Relaxed structures from a DFT study of the gas-phase addition OsO4 + H2 → OsO2(OH)2

They can include metastable forms and fragments. Learned potentials proposed many of the starting structures.

A free molecule (2 H, 4 O and 1 Os atoms, singlet), relaxed in ωB97X-D3(BJ):
7
pbc="F F F"
Os -0.58 0.105 0.393
O 1.053 0.993 0.674
H 1.688 0.674 0.005
O 0.49 -0.65 -0.986
H -0.003 -1.293 -1.512
O -1.747 1.154 -0.201
O -0.902 -0.983 1.628
